Relaxed structures: Pnma LaFeO3(110) on P3221 SiO2(10-10)

1 cell of LaFeO3(110) on 2 of SiO2(10-10), with [001] along [0001]; the film is strained by +1.7% and −2.7% in the plane and +0.7% along its normal. The learned potential PET-MAD placed the film on the substrate, for up to three pairs of terminations. DFT then relaxed up to 6 Å on each side of the interface, with the rest of the substrate held and the rest of the film rigid, and the same atoms of each slab alone.

The interface (16 Fe, 16 La, 108 O and 30 Si atoms), relaxed in r2SCAN+rVV10:
170
Lattice="0 5.3827 0 -9.748 0 0 0 0 53.76" pbc="T T F"
O -5.275 4.505 6.789
O -0.401 4.505 6.789
Si -4.905 3.753 8.04
Si -0.031 3.753 8.04
O -5.613 2.419 8.582
O -0.739 2.419 8.582
O -8.673 4.196 9.136
O -3.799 4.196 9.136
O -7.62 1.178 9.726
O -2.746 1.178 9.726
Si -6.153 1.794 9.972
Si -1.279 1.794 9.972
Si -8.588 5.38 10.248
Si -3.714 5.38 10.248
O -5.193 0.599 10.479
O -0.319 0.599 10.479
O -6.186 2.972 11.075
O -1.312 2.972 11.075
O -8.052 4.76 11.631
O -3.178 4.76 11.631
Si -7.129 3.579 12.235
Si -2.255 3.579 12.235
O -8.072 2.396 12.799
O -3.198 2.396 12.799
O -6.204 4.193 13.399
O -1.33 4.193 13.399
O -5.219 1.19 13.968
O -0.345 1.19 13.968
Si -8.616 1.794 14.194
Si -3.742 1.794 14.194
Si -6.179 0 14.494
Si -1.305 0 14.494
O -7.656 0.604 14.72
O -2.782 0.604 14.72
O -8.641 2.984 15.288
O -3.767 2.984 15.288
O -5.636 4.779 15.886
O -0.762 4.779 15.886
Si -9.575 3.588 16.454
Si -4.701 3.588 16.454
O -5.636 2.398 17.023
O -0.762 2.398 17.023
O -8.641 4.193 17.62
O -3.767 4.193 17.62
O -7.656 1.19 18.189
O -2.782 1.19 18.189
Si -6.179 1.794 18.415
Si -1.305 1.794 18.415
Si -8.616 0 18.715
Si -3.742 0 18.715
O -5.219 0.604 18.941
O -0.345 0.604 18.941
O -6.204 2.984 19.509
O -1.33 2.984 19.509
O -8.073 4.779 20.107
O -3.199 4.779 20.107
Si -7.138 3.588 20.675
Si -2.264 3.588 20.675
O -8.073 2.398 21.244
O -3.199 2.398 21.244
O -6.204 4.193 21.841
O -1.33 4.193 21.841
O -5.219 1.19 22.41
O -0.345 1.19 22.41
Si -8.616 1.794 22.636
Si -3.742 1.794 22.636
Si -6.18 0.007 22.925
Si -1.284 5.376 22.928
O -7.67 0.581 23.134
O -2.756 0.614 23.168
O -8.592 2.931 23.759
O -3.859 2.912 23.826
O -0.641 4.748 24.254
O -5.601 4.852 24.312
Si -9.442 3.623 24.927
Si -4.751 3.652 24.974
O -0.687 2.547 25.633
O -5.827 2.679 25.676
O -8.295 4.171 25.961
O -3.793 4.331 26.1
O -2.811 1.316 26.515
O -0.517 0.018 26.666
Si -1.22 1.473 26.699
O -7.845 1.336 26.841
Si -3.903 0.241 27.098
Si -6.362 2.045 27.076
Si -8.639 5.322 27.05
O -5.411 0.74 27.229
O -0.699 1.886 28.189
O -6.328 3.055 28.341
O -8.726 4.918 28.608
O -3.496 5.145 28.581
O -3.479 2.451 28.997
La -1.622 3.842 28.957
Fe -4.759 3.669 29.557
Fe -9.612 1.063 29.826
La -7.681 3.825 30.526
O -5.695 5.142 30.506
O -8.093 1.46 30.81
O -1.056 2.211 30.804
O -0.395 4.919 30.817
La -3.38 1.111 30.895
O -3.129 4.127 30.985
O -5.469 2.555 31.084
Fe -6.383 1.017 31.875
Fe -1.545 3.74 32.051
O -7.377 4.886 32.683
O -4.74 0.705 33.02
La -9.509 1.009 33
O -2.672 2.597 33.14
O -9.698 3.368 33.188
La -4.845 3.702 33.188
O -1.912 5.294 33.165
O -7.077 2.181 33.385
Fe -3.127 1.052 34.233
Fe -7.982 3.733 34.209
O -8.896 5.278 35.038
La -1.396 3.801 35.212
O -6.292 4.094 35.287
O -1.497 1.395 35.41
O -4.266 2.211 35.366
O -3.586 4.93 35.385
La -6.481 1.112 35.517
O -8.666 2.595 35.711
Fe -9.621 1.057 36.505
Fe -4.749 3.748 36.506
O -0.832 4.9 37.299
La -3.012 0.999 37.495
O -7.999 0.719 37.602
O -5.912 2.566 37.627
O -5.232 5.287 37.641
O -3.205 3.402 37.726
La -8.1 3.695 37.8
O -0.599 2.218 37.971
Fe -6.377 1.056 38.782
Fe -1.504 3.747 38.783
O -2.409 5.278 39.59
La -4.657 3.801 39.764
O -9.552 4.094 39.839
O -7.526 2.211 39.918
O -6.847 4.93 39.936
O -4.758 1.395 39.962
La -9.742 1.112 40.069
O -2.179 2.595 40.263
Fe -3.134 1.057 41.057
Fe -8.01 3.748 41.058
O -4.014 4.918 41.934
La -6.293 0.995 42.001
O -9.212 2.56 41.998
O -1.547 0.795 42.242
O -8.557 5.227 42.168
O -6.438 3.443 42.268
La -1.587 3.735 42.33
O -3.893 2.239 42.463
Fe -9.569 1.173 43.305
Fe -4.804 3.618 43.438
O -7.773 1.572 44.023
O -5.573 5.189 44.174
La -8.056 3.909 44.267
La -3.255 0.92 44.394
O -0.543 2.616 44.365
O -2.987 3.914 44.462
O -0.308 5.25 44.557
O -5.299 2.401 44.926
Fe -6.481 1.052 45.271
Fe -1.713 3.273 45.699
O -7.585 0.095 46.331
O -2.248 1.588 46.303
La -0.111 0.669 46.73
O -0.743 3.99 47.046

The strained slab of Pnma LaFeO3(110) alone (16 Fe, 16 La and 48 O atoms), relaxed in r2SCAN+rVV10:
80
Lattice="0 5.3827 0 -9.748 0 0 0 0 32" pbc="T T F"
O -0.68 1.275 6.526
La -1.26 3.359 6.882
O -3.49 2.685 7.321
O -8.864 4.3 7.319
Fe -9.424 0.639 7.91
Fe -4.636 3.739 8.292
O -5.78 5.117 8.693
O -0.991 2.49 9.044
O -8.12 1.231 9.194
La -7.863 3.608 9.22
O -0.809 5.25 9.22
La -3.05 1.204 9.328
O -5.503 2.522 9.439
O -3.303 4.221 9.522
Fe -6.302 0.909 10.152
Fe -1.515 3.833 10.306
O -7.209 4.887 11.146
O -4.65 0.716 11.315
La -9.497 1.028 11.31
O -2.569 2.552 11.437
O -9.571 3.446 11.399
La -4.809 3.683 11.601
O -1.873 5.252 11.619
O -7.065 2.184 11.707
Fe -3.096 1.044 12.58
Fe -7.948 3.735 12.586
O -8.878 5.277 13.383
La -1.377 3.8 13.557
O -6.273 4.093 13.632
O -4.247 2.21 13.71
O -3.568 4.929 13.729
O -1.478 1.394 13.754
La -6.462 1.111 13.862
O -8.648 2.594 14.056
Fe -9.603 1.056 14.85
Fe -4.731 3.746 14.851
O -0.813 4.899 15.643
La -2.993 0.998 15.839
O -7.98 0.718 15.946
O -5.893 2.565 15.972
O -5.213 5.286 15.985
O -3.187 3.401 16.07
La -8.081 3.694 16.144
O -0.581 2.216 16.316
Fe -6.359 1.055 17.126
Fe -1.486 3.746 17.127
O -2.39 5.277 17.935
La -4.638 3.8 18.109
O -9.534 4.093 18.184
O -4.739 1.394 18.306
O -7.508 2.21 18.262
O -6.829 4.929 18.281
La -9.723 1.111 18.413
O -2.16 2.594 18.608
Fe -3.116 1.056 19.401
Fe -7.992 3.746 19.402
La -6.274 0.994 20.346
O -9.194 2.559 20.342
O -3.995 4.917 20.278
O -8.538 5.226 20.513
O -1.528 0.794 20.586
O -6.419 3.442 20.613
La -1.569 3.734 20.675
O -3.874 2.238 20.808
Fe -9.551 1.172 21.649
Fe -4.786 3.617 21.783
O -7.754 1.571 22.368
O -5.555 5.187 22.518
La -8.038 3.908 22.611
La -3.236 0.919 22.739
O -0.524 2.615 22.71
O -2.969 3.913 22.807
O -0.289 5.249 22.902
O -5.28 2.4 23.271
Fe -6.463 1.05 23.616
Fe -1.695 3.272 24.044
O -2.229 1.587 24.647
O -7.566 0.093 24.676
La -0.092 0.668 25.074
O -0.725 3.989 25.39

The interface (16 Fe, 16 La, 108 O and 30 Si atoms), relaxed in r2SCAN+rVV10:
170
Lattice="0 5.3827 0 -9.748 0 0 0 0 53.76" pbc="T T F"
O -5.275 4.505 6.75
O -0.401 4.505 6.75
Si -4.905 3.753 8.001
Si -0.031 3.753 8.001
O -5.613 2.419 8.543
O -0.739 2.419 8.543
O -8.673 4.196 9.097
O -3.799 4.196 9.097
O -7.62 1.178 9.687
O -2.746 1.178 9.687
Si -6.153 1.794 9.933
Si -1.279 1.794 9.933
Si -8.588 5.38 10.209
Si -3.714 5.38 10.209
O -5.193 0.599 10.439
O -0.319 0.599 10.439
O -6.186 2.972 11.036
O -1.312 2.972 11.036
O -8.052 4.76 11.592
O -3.178 4.76 11.592
Si -7.129 3.579 12.196
Si -2.255 3.579 12.196
O -8.072 2.396 12.76
O -3.198 2.396 12.76
O -6.204 4.193 13.361
O -1.33 4.193 13.361
O -5.219 1.19 13.929
O -0.345 1.19 13.929
Si -8.616 1.794 14.155
Si -3.742 1.794 14.155
Si -6.179 0 14.455
Si -1.305 0 14.455
O -7.656 0.604 14.681
O -2.782 0.604 14.681
O -8.641 2.984 15.249
O -3.767 2.984 15.249
O -5.636 4.779 15.847
O -0.762 4.779 15.847
Si -9.575 3.588 16.415
Si -4.701 3.588 16.415
O -5.636 2.398 16.984
O -0.762 2.398 16.984
O -8.641 4.193 17.581
O -3.767 4.193 17.581
O -7.656 1.19 18.15
O -2.782 1.19 18.15
Si -6.179 1.794 18.376
Si -1.305 1.794 18.376
Si -8.616 0 18.676
Si -3.742 0 18.676
O -5.219 0.604 18.902
O -0.345 0.604 18.902
O -6.204 2.984 19.47
O -1.33 2.984 19.47
O -8.073 4.779 20.068
O -3.199 4.779 20.068
Si -7.138 3.588 20.636
Si -2.264 3.588 20.636
O -8.073 2.398 21.205
O -3.199 2.398 21.205
O -6.204 4.193 21.802
O -1.33 4.193 21.802
O -5.219 1.19 22.371
O -0.345 1.19 22.371
Si -8.616 1.794 22.597
Si -3.742 1.794 22.597
Si -6.176 0.001 22.89
Si -1.308 0.003 22.895
O -7.651 0.605 23.107
O -2.788 0.603 23.132
O -3.693 3.047 23.612
O -8.74 2.9 23.802
O -5.655 4.736 24.272
O -0.753 4.804 24.291
Si -4.719 3.511 24.758
Si -9.726 3.538 24.929
O -5.625 2.178 25
O -1.065 2.481 25.496
O -3.796 4.07 25.985
O -7.856 0.989 26.237
Si -6.379 1.643 26.34
O -8.946 4.05 26.255
O -2.958 1.221 26.722
O -5.449 0.426 26.919
Si -1.507 1.931 26.957
Si -3.898 5.339 26.99
Si -8.827 0.028 27.116
O -6.494 2.955 27.205
O -0.506 0.727 27.362
O -1.548 3.014 28.166
O -3.741 4.801 28.527
O -8.284 5.147 28.651
La -6.083 4.069 28.959
O -5.938 1.246 29.362
Fe -2.556 3.73 29.579
Fe -7.727 1.205 29.991
O -7.316 2.929 30.699
O -9.447 1.468 30.889
O -2.494 2.34 30.869
O -1.891 4.937 30.872
La -4.478 1.045 30.993
O -4.638 3.984 31.027
La -9.392 3.925 31.115
O -7.213 0.004 31.376
Fe -1.307 1.158 31.868
Fe -6.293 3.782 32.162
O -5.459 2.194 32.892
La -3.099 3.764 33.025
O -0.927 2.68 33.142
O -3.006 0.801 33.22
O -7.959 3.504 33.241
O -0.29 5.367 33.17
La -7.855 1.114 33.398
O -5.54 4.919 33.554
Fe -9.576 3.842 34.342
Fe -4.688 1.126 34.357
O -3.794 2.666 35.154
La -1.546 1.189 35.328
O -6.399 1.482 35.403
O -9.104 2.318 35.5
O -1.445 4.165 35.525
O -8.425 4.981 35.481
La -6.21 3.882 35.633
O -4.024 5.365 35.827
Fe -7.941 1.135 36.622
Fe -3.069 3.827 36.621
O -2.111 2.288 37.414
La -9.679 3.77 37.61
O -4.692 3.49 37.717
O -6.779 5.336 37.743
O -9.485 0.79 37.841
O -7.458 2.674 37.756
La -4.591 1.083 37.916
O -2.343 4.988 38.087
Fe -1.438 1.134 38.898
Fe -6.313 3.826 38.897
O -0.534 2.666 39.706
La -8.034 1.189 39.88
O -3.138 1.482 39.955
O -5.164 4.981 40.033
O -5.843 2.318 40.052
O -7.933 4.165 40.077
La -2.949 3.882 40.184
O -0.763 5.365 40.379
Fe -4.68 1.135 41.174
Fe -9.556 3.827 41.173
O -8.713 2.263 41.928
La -6.353 3.805 42.097
O -6.285 0.825 42.294
O -4.17 2.651 42.317
O -1.456 3.512 42.303
O -3.557 5.322 42.291
La -1.422 1.118 42.381
O -8.832 4.989 42.565
Fe -7.946 1.138 43.32
Fe -3.147 3.853 43.59
O -7.155 2.724 44.045
La -4.908 1.23 44.467
O -9.575 1.461 44.5
La -9.491 3.898 44.547
O -2.626 2.249 44.591
O -4.838 4.201 44.551
O -1.912 5.005 44.569
O -7.24 0.051 44.839
Fe -1.494 1.157 45.544
Fe -6.468 3.699 45.532
O -5.849 2.122 46.383
O -8.153 3.664 46.513
La -8.118 1.274 46.722
O -0.617 1.128 47.071

The strained slab of Pnma LaFeO3(110) alone (16 Fe, 16 La and 48 O atoms), relaxed in r2SCAN+rVV10:
80
Lattice="0 5.3827 0 -9.748 0 0 0 0 32" pbc="T T F"
O -3.956 3.749 6.643
La -6.179 3.954 6.954
O -6.07 0.93 7.227
O -8.429 4.823 7.349
Fe -7.821 1.025 8.172
Fe -3.044 3.836 8.163
O -7.04 2.772 8.846
O -1.896 4.929 9.139
La -4.779 1.194 9.178
O -9.445 1.517 9.181
O -2.632 2.301 9.166
O -4.673 4.164 9.223
La -9.375 3.912 9.269
O -7.133 0.056 9.671
Fe -1.385 1.153 10.133
Fe -6.332 3.82 10.399
O -5.433 2.277 11.15
O -7.996 3.503 11.419
La -3.112 3.802 11.355
O -0.332 5.363 11.428
O -3.052 0.791 11.474
O -0.989 2.643 11.452
La -7.926 1.123 11.644
O -5.572 4.937 11.814
Fe -4.712 1.128 12.597
Fe -9.609 3.84 12.565
O -3.818 2.669 13.391
La -1.57 1.192 13.565
O -6.422 1.485 13.64
O -9.127 2.321 13.737
O -8.448 4.984 13.718
O -1.469 4.168 13.762
La -6.233 3.886 13.87
O -4.047 5.368 14.064
Fe -7.964 1.138 14.859
Fe -3.092 3.83 14.858
O -2.134 2.291 15.652
La -9.702 3.773 15.847
O -7.482 2.677 15.993
O -4.715 3.493 15.954
O -6.802 5.339 15.98
O -9.508 0.793 16.078
La -4.614 1.086 16.152
O -2.367 4.991 16.323
Fe -1.462 1.138 17.135
Fe -6.337 3.829 17.134
O -0.557 2.669 17.943
La -8.057 1.192 18.117
O -3.162 1.485 18.192
O -5.867 2.321 18.289
O -7.956 4.168 18.314
O -5.187 4.984 18.27
La -2.972 3.886 18.422
O -0.787 5.368 18.616
Fe -4.704 1.138 19.411
Fe -9.58 3.83 19.41
O -8.736 2.266 20.166
La -6.376 3.809 20.334
O -6.308 0.828 20.531
O -1.48 3.515 20.54
O -3.58 5.325 20.528
La -1.445 1.121 20.618
O -4.193 2.654 20.555
O -8.856 4.992 20.802
Fe -7.969 1.141 21.557
Fe -3.17 3.856 21.827
O -7.179 2.727 22.282
La -4.931 1.233 22.704
O -9.599 1.464 22.736
O -2.649 2.252 22.828
La -9.514 3.901 22.784
O -4.861 4.204 22.788
O -1.935 5.008 22.806
O -7.263 0.054 23.076
Fe -1.518 1.16 23.781
Fe -6.491 3.702 23.769
O -5.872 2.126 24.62
O -8.177 3.667 24.75
La -8.142 1.277 24.959
O -0.64 1.131 25.308

The interface (16 Fe, 16 La, 108 O and 30 Si atoms), relaxed in r2SCAN+rVV10:
170
Lattice="0 5.3827 0 -9.748 0 0 0 0 53.76" pbc="T T F"
O -8.764 3.945 7.364
O -3.89 3.945 7.364
O -6.995 0.761 7.603
O -2.122 0.761 7.603
Si -8.28 5.165 8.154
Si -3.406 5.165 8.154
Si -5.91 1.584 8.372
Si -1.036 1.584 8.372
O -9.342 1.032 8.46
O -4.468 1.032 8.46
O -6.19 2.802 9.316
O -1.316 2.802 9.316
O -7.778 4.863 9.718
O -2.904 4.863 9.718
Si -7.112 3.586 10.413
Si -2.238 3.586 10.413
O -8.122 2.469 10.988
O -3.248 2.469 10.988
O -6.176 4.16 11.6
O -1.302 4.16 11.6
O -5.216 1.18 12.123
O -0.342 1.18 12.123
Si -8.619 1.802 12.368
Si -3.745 1.802 12.368
Si -6.179 0 12.669
Si -1.305 0 12.669
O -7.656 0.604 12.894
O -2.782 0.604 12.894
O -8.641 2.984 13.463
O -3.767 2.984 13.463
O -5.636 4.779 14.061
O -0.762 4.779 14.061
Si -9.575 3.588 14.629
Si -4.701 3.588 14.629
O -5.636 2.398 15.197
O -0.762 2.398 15.197
O -8.641 4.193 15.795
O -3.767 4.193 15.795
O -7.656 1.19 16.364
O -2.782 1.19 16.364
Si -6.179 1.794 16.59
Si -1.305 1.794 16.59
Si -8.616 0 16.89
Si -3.742 0 16.89
O -5.219 0.604 17.116
O -0.345 0.604 17.116
O -6.204 2.984 17.684
O -1.33 2.984 17.684
O -8.073 4.779 18.282
O -3.199 4.779 18.282
Si -7.138 3.588 18.85
Si -2.264 3.588 18.85
O -8.073 2.398 19.418
O -3.199 2.398 19.418
O -6.204 4.193 20.016
O -1.33 4.193 20.016
O -5.219 1.19 20.585
O -0.345 1.19 20.585
Si -8.616 1.794 20.811
Si -3.742 1.794 20.811
Si -6.179 0 21.111
Si -1.305 0 21.111
O -7.656 0.604 21.337
O -2.782 0.604 21.337
O -8.641 2.984 21.905
O -3.767 2.984 21.905
O -5.68 4.732 22.501
O -0.793 4.759 22.501
Si -9.539 3.632 23.075
Si -4.683 3.602 23.077
O -0.623 2.403 23.712
O -5.496 2.365 23.751
O -3.751 4.336 24.167
O -8.593 4.355 24.156
O -2.455 1.086 25
O -7.289 0.986 25.152
Si -5.948 1.857 25.218
Si -1.069 1.898 25.18
Si -3.52 5.334 25.397
Si -8.484 5.314 25.45
O -0.029 0.824 25.775
O -4.825 0.844 25.862
O -1.153 3.237 26.088
O -6.044 3.171 26.154
O -8.282 4.359 26.736
O -3.246 4.47 26.737
Si -6.987 3.658 27.416
Si -2.052 3.504 27.45
O -2.142 1.97 28.023
O -7.143 2.378 28.385
O -6.365 4.845 28.358
La -4.362 0.882 28.561
O -1.595 4.522 28.62
O -4.231 3.126 28.879
Fe -1.245 0.841 29.548
Fe -5.868 3.445 29.797
La -7.871 0.858 30.315
O -0.205 2.205 30.259
O -2.866 1 30.537
O -5.685 1.728 30.709
La -2.63 3.522 30.802
O -7.526 3.898 30.838
O -4.839 4.519 30.96
O -0.415 5.023 30.959
Fe -9.238 3.443 31.71
Fe -4.42 0.744 31.905
O -8.303 1.833 32.529
O -1.169 3.071 32.833
O -3.919 2.342 32.902
La -6.171 3.396 32.885
O -3.146 5.051 33
La -0.973 0.696 33.125
O -5.908 0.391 33.161
O -8.579 4.538 33.323
Fe -7.639 0.733 34.087
Fe -2.751 3.449 34.09
O -6.727 2.276 34.925
La -4.479 0.799 35.099
O -9.331 1.092 35.174
O -2.289 1.928 35.271
O -4.378 3.775 35.296
O -1.609 4.591 35.252
La -9.142 3.493 35.404
O -6.957 4.976 35.598
Fe -1.125 0.745 36.393
Fe -6.001 3.437 36.392
O -5.043 1.898 37.185
La -2.863 3.38 37.381
O -0.643 2.284 37.527
O -7.624 3.1 37.488
O -9.711 4.946 37.514
O -2.67 0.4 37.612
La -7.523 0.693 37.686
O -5.276 4.598 37.857
Fe -4.371 0.745 38.669
Fe -9.246 3.436 38.668
O -3.466 2.276 39.477
La -1.218 0.799 39.651
O -6.071 1.092 39.726
O -8.776 1.928 39.823
O -1.117 3.775 39.848
O -8.097 4.591 39.804
La -5.881 3.493 39.955
O -3.696 4.976 40.15
Fe -7.613 0.745 40.944
Fe -2.741 3.437 40.944
O -1.822 1.895 41.762
La -9.371 3.384 41.859
O -7.181 2.325 42.032
O -4.386 3.107 42.005
O -6.417 5.002 41.994
O -9.196 0.398 42.178
La -4.245 0.702 42.192
O -2.007 4.586 42.37
Fe -5.997 3.509 43.13
Fe -1.136 0.691 43.267
O -0.239 2.249 44
O -2.847 1.027 44.249
O -5.638 1.954 44.202
La -7.762 0.923 44.278
O -7.573 3.97 44.264
O -4.777 4.6 44.283
La -2.665 3.437 44.468
O -0.524 4.869 44.823
Fe -9.177 3.468 45.198
Fe -4.494 0.944 45.373
O -8.231 2.432 46.31
O -3.921 2.545 46.258
La -6.026 3.464 46.369
O -5.879 0.349 46.464

The strained slab of Pnma LaFeO3(110) alone (16 Fe, 16 La and 48 O atoms), relaxed in r2SCAN+rVV10:
80
Lattice="0 5.3827 0 -9.748 0 0 0 0 32" pbc="T T F"
La -4.37 0.754 7.118
O -4.445 3.025 7.071
O -2.224 5.094 7.184
O -6.478 5.219 7.228
Fe -5.905 3.602 8.1
Fe -1.23 0.779 8.251
O -0.136 2.19 8.675
La -7.755 0.727 9.018
O -2.837 1.254 9.2
O -5.658 1.871 9.188
La -2.657 3.591 9.202
O -7.552 3.734 9.281
O -4.786 4.605 9.292
O -0.463 4.949 9.479
Fe -9.281 3.355 10.196
Fe -4.427 0.807 10.366
O -8.4 1.85 11.11
O -1.237 3.053 11.296
La -6.189 3.377 11.325
O -6.008 0.38 11.527
O -4.016 2.312 11.494
O -3.218 5.029 11.461
La -1.041 0.689 11.64
O -8.611 4.543 11.756
Fe -2.797 3.436 12.548
Fe -7.678 0.718 12.577
O -6.764 2.264 13.388
La -4.516 0.787 13.562
O -9.368 1.08 13.637
O -2.325 1.916 13.734
O -1.646 4.579 13.715
O -4.415 3.763 13.759
La -9.179 3.481 13.867
O -6.993 4.963 14.061
Fe -1.162 0.733 14.856
Fe -6.038 3.425 14.855
O -5.08 1.886 15.649
La -2.9 3.368 15.844
O -0.68 2.272 15.99
O -7.661 3.088 15.951
O 0 4.934 15.977
O -2.706 0.388 16.075
La -7.56 0.68 16.149
O -5.312 4.586 16.321
Fe -4.408 0.732 17.132
Fe -9.283 3.424 17.131
O -3.503 2.264 17.94
La -1.255 0.787 18.114
O -6.107 1.08 18.189
O -8.813 1.916 18.286
O -1.154 3.763 18.311
O -8.133 4.579 18.267
La -5.918 3.481 18.419
O -3.733 4.963 18.613
Fe -7.65 0.733 19.408
Fe -2.777 3.425 19.407
O -1.859 1.882 20.225
La -9.408 3.371 20.322
O -7.217 2.313 20.495
O -4.423 3.095 20.468
O -6.453 4.989 20.458
O -9.232 0.386 20.641
La -4.282 0.69 20.655
O -2.044 4.574 20.834
Fe -6.034 3.497 21.594
Fe -1.172 0.679 21.731
O -0.276 2.237 22.463
La -7.799 0.91 22.741
O -2.884 1.014 22.712
O -5.674 1.942 22.665
O -7.61 3.958 22.727
O -4.813 4.588 22.747
La -2.702 3.425 22.932
O -0.56 4.857 23.286
Fe -9.214 3.456 23.661
Fe -4.53 0.932 23.836
O -3.958 2.533 24.721
O -8.268 2.42 24.773
La -6.063 3.452 24.832
O -5.916 0.336 24.927
